Relaxed structures: Pm-3m SrHg(111) on P63/mmc Ru(10-11)

2 cells of SrHg(111) on 4 of Ru(10-11), with [10-1] along [1-210]; the film is strained by +0.6% and −3.3% in the plane and +1.0% along its normal. The learned potential PET-MAD placed the film on the substrate, for up to three pairs of terminations. DFT then relaxed up to 6 Å on each side of the interface, with the rest of the substrate held and the rest of the film rigid, and the same atoms of each slab alone.

The interface (12 Hg, 48 Ru and 12 Sr atoms), relaxed in r2SCAN+rVV10:
72
Lattice="-5.3983 0 0 0 -9.7305 0 0 0 38.4" pbc="T T F"
Ru -2.7 -5.038 6.861
Ru -0.001 -5.038 6.861
Ru -4.05 -0.173 6.861
Ru -1.351 -0.173 6.861
Ru -4.049 -7.259 7.146
Ru -1.35 -7.259 7.146
Ru -2.699 -2.393 7.146
Ru 0 -2.393 7.146
Ru -2.701 -8.813 8.818
Ru -0.002 -8.813 8.818
Ru -4.051 -3.947 8.818
Ru -1.352 -3.947 8.818
Ru -2.7 -6.187 9.122
Ru 0 -6.187 9.122
Ru -4.049 -1.321 9.122
Ru -1.35 -1.321 9.122
Ru -4.049 -7.674 10.871
Ru -1.35 -7.674 10.871
Ru -2.7 -2.808 10.871
Ru -0.001 -2.808 10.871
Ru -4.049 -5.054 11.208
Ru -1.35 -5.054 11.208
Ru -2.7 -0.189 11.208
Ru 0 -0.189 11.208
Ru -2.702 -6.539 12.896
Ru 0.001 -6.537 12.897
Ru -4.047 -1.673 12.896
Ru -1.351 -1.672 12.897
Ru -4.044 -8.782 13.251
Ru -1.352 -8.783 13.252
Ru -5.397 -3.918 13.253
Ru -2.705 -3.917 13.251
Ru -4.058 -5.402 14.981
Ru -1.345 -5.399 14.953
Ru -2.691 -0.536 14.98
Ru -0.005 -0.534 14.953
Ru -5.391 -7.642 15.31
Ru -2.699 -7.618 15.304
Ru -4.05 -2.753 15.304
Ru -1.358 -2.776 15.31
Ru -4.039 -9.181 16.943
Ru -1.34 -9.174 16.942
Ru -2.71 -4.316 16.943
Ru -0.011 -4.309 16.943
Ru -1.305 -6.524 17.249
Ru -0.045 -1.659 17.248
Ru -4.077 -6.517 17.324
Ru -2.672 -1.651 17.323
Hg -2.526 -8.063 19.202
Hg -4.223 -3.195 19.203
Sr -5.113 -9.723 19.864
Sr -1.639 -4.854 19.863
Hg -4.457 -6.507 20.956
Hg -2.296 -1.643 20.976
Sr -2.027 -8.166 22.394
Sr -4.73 -3.304 22.395
Hg -2.031 -4.906 23.493
Hg -4.725 -0.042 23.49
Sr -4.728 -6.548 24.594
Sr -2.029 -1.683 24.594
Hg -2.029 -8.17 25.745
Hg -4.728 -3.305 25.745
Sr -2.025 -4.947 26.869
Sr -4.724 -0.082 26.869
Hg -4.725 -6.58 28.085
Hg -2.026 -1.714 28.085
Sr -2.024 -8.217 29.147
Sr -4.723 -3.351 29.147
Hg -2.026 -4.987 30.314
Hg -4.725 -0.122 30.314
Sr -4.723 -6.612 31.544
Sr -2.024 -1.747 31.544

The strained slab of Pm-3m SrHg(111) alone (12 Hg and 12 Sr atoms), relaxed in r2SCAN+rVV10:
24
Lattice="-5.3983 0 0 0 -9.7305 0 0 0 25.6" pbc="T T F"
Hg -2.031 -8.041 6.756
Hg -4.729 -3.177 6.755
Sr -2.03 -4.876 7.377
Sr -4.73 -0.011 7.376
Hg -4.729 -6.526 8.568
Hg -2.03 -1.66 8.57
Sr -2.031 -8.158 9.868
Sr -4.73 -3.293 9.867
Hg -2.031 -4.927 10.861
Hg -4.73 -0.062 10.861
Sr -4.731 -6.554 12.084
Sr -2.031 -1.689 12.084
Hg -2.031 -8.176 13.235
Hg -4.731 -3.311 13.235
Sr -2.028 -4.953 14.359
Sr -4.727 -0.088 14.359
Hg -4.728 -6.585 15.575
Hg -2.028 -1.72 15.575
Sr -2.027 -8.222 16.637
Sr -4.726 -3.357 16.637
Hg -2.029 -4.993 17.804
Hg -4.728 -0.128 17.804
Sr -4.726 -6.618 19.034
Sr -2.027 -1.753 19.034

The interface (12 Hg, 48 Ru and 12 Sr atoms), relaxed in r2SCAN+rVV10:
72
Lattice="-5.3983 0 0 0 -9.7305 0 0 0 38.4" pbc="T T F"
Ru -2.7 -5.038 6.991
Ru -0.001 -5.038 6.991
Ru -4.05 -0.173 6.991
Ru -1.351 -0.173 6.991
Ru -4.049 -7.259 7.275
Ru -1.35 -7.259 7.275
Ru -2.699 -2.393 7.275
Ru 0 -2.393 7.275
Ru -2.701 -8.813 8.947
Ru -0.002 -8.813 8.947
Ru -4.051 -3.947 8.947
Ru -1.352 -3.947 8.947
Ru -2.7 -6.187 9.251
Ru 0 -6.187 9.251
Ru -4.049 -1.321 9.251
Ru -1.35 -1.321 9.251
Ru -4.049 -7.674 11.001
Ru -1.35 -7.674 11.001
Ru -2.7 -2.808 11.001
Ru -0.001 -2.808 11.001
Ru -4.049 -5.054 11.337
Ru -1.35 -5.054 11.337
Ru -2.7 -0.189 11.337
Ru 0 -0.189 11.337
Ru -2.7 -6.547 13.03
Ru -0.001 -6.541 13.029
Ru -4.047 -1.673 13.024
Ru -1.352 -1.674 13.024
Ru -4.045 -8.781 13.386
Ru -1.356 -8.784 13.385
Ru -2.699 -3.928 13.367
Ru -0.001 -3.914 13.38
Ru -4.032 -5.399 15.091
Ru -1.37 -5.398 15.097
Ru -2.697 -0.516 15.125
Ru -0.001 -0.521 15.085
Ru -0.006 -7.624 15.446
Ru -4.019 -2.761 15.418
Ru -1.376 -2.76 15.422
Ru -2.699 -7.637 15.481
Ru -5.396 -4.308 16.968
Ru -4.074 -9.168 17.078
Ru -1.329 -9.164 17.095
Ru -2.7 -4.297 17.115
Ru -5.388 -1.673 17.341
Ru -4.085 -6.496 17.447
Ru -2.693 -1.671 17.445
Ru -1.329 -6.5 17.462
Sr -2.801 -8.477 19.592
Sr -0.093 -3.684 19.584
Hg -0.115 -0.366 19.732
Hg -2.78 -5.337 19.77
Sr -0.094 -6.843 21.33
Sr -2.798 -1.98 21.311
Hg -2.791 -8.417 22.776
Hg -0.1 -3.54 22.765
Sr -2.796 -5.223 23.587
Sr -0.095 -0.363 23.581
Hg -0.096 -6.87 24.795
Hg -2.795 -2.004 24.795
Sr -2.795 -8.491 25.947
Sr -0.096 -3.626 25.947
Hg -2.794 -5.256 27.133
Hg -0.095 -0.391 27.133
Sr -0.093 -6.895 28.183
Sr -2.792 -2.03 28.183
Hg -2.794 -8.53 29.407
Hg -0.095 -3.665 29.407
Sr -2.791 -5.305 30.583
Sr -0.091 -0.44 30.583
Hg -0.093 -7.006 31.455
Hg -2.792 -2.141 31.455

The strained slab of Pm-3m SrHg(111) alone (12 Hg and 12 Sr atoms), relaxed in r2SCAN+rVV10:
24
Lattice="-5.3983 0 0 0 -9.7305 0 0 0 25.6" pbc="T T F"
Sr -2.789 -8.453 6.571
Sr -0.09 -3.588 6.571
Hg -2.79 -5.212 7.803
Hg -0.091 -0.347 7.803
Sr -0.089 -6.85 8.968
Sr -2.788 -1.984 8.968
Hg -2.792 -8.488 10.027
Hg -0.092 -3.623 10.027
Sr -2.79 -5.254 11.249
Sr -0.091 -0.389 11.249
Hg -0.094 -6.894 12.37
Hg -2.793 -2.029 12.37
Sr -2.793 -8.516 13.521
Sr -0.094 -3.65 13.521
Hg -2.792 -5.28 14.707
Hg -0.093 -0.415 14.707
Sr -0.091 -6.92 15.757
Sr -2.79 -2.054 15.757
Hg -2.792 -8.555 16.981
Hg -0.093 -3.689 16.981
Sr -2.789 -5.33 18.157
Sr -0.09 -0.464 18.157
Hg -0.091 -7.031 19.029
Hg -2.79 -2.166 19.029
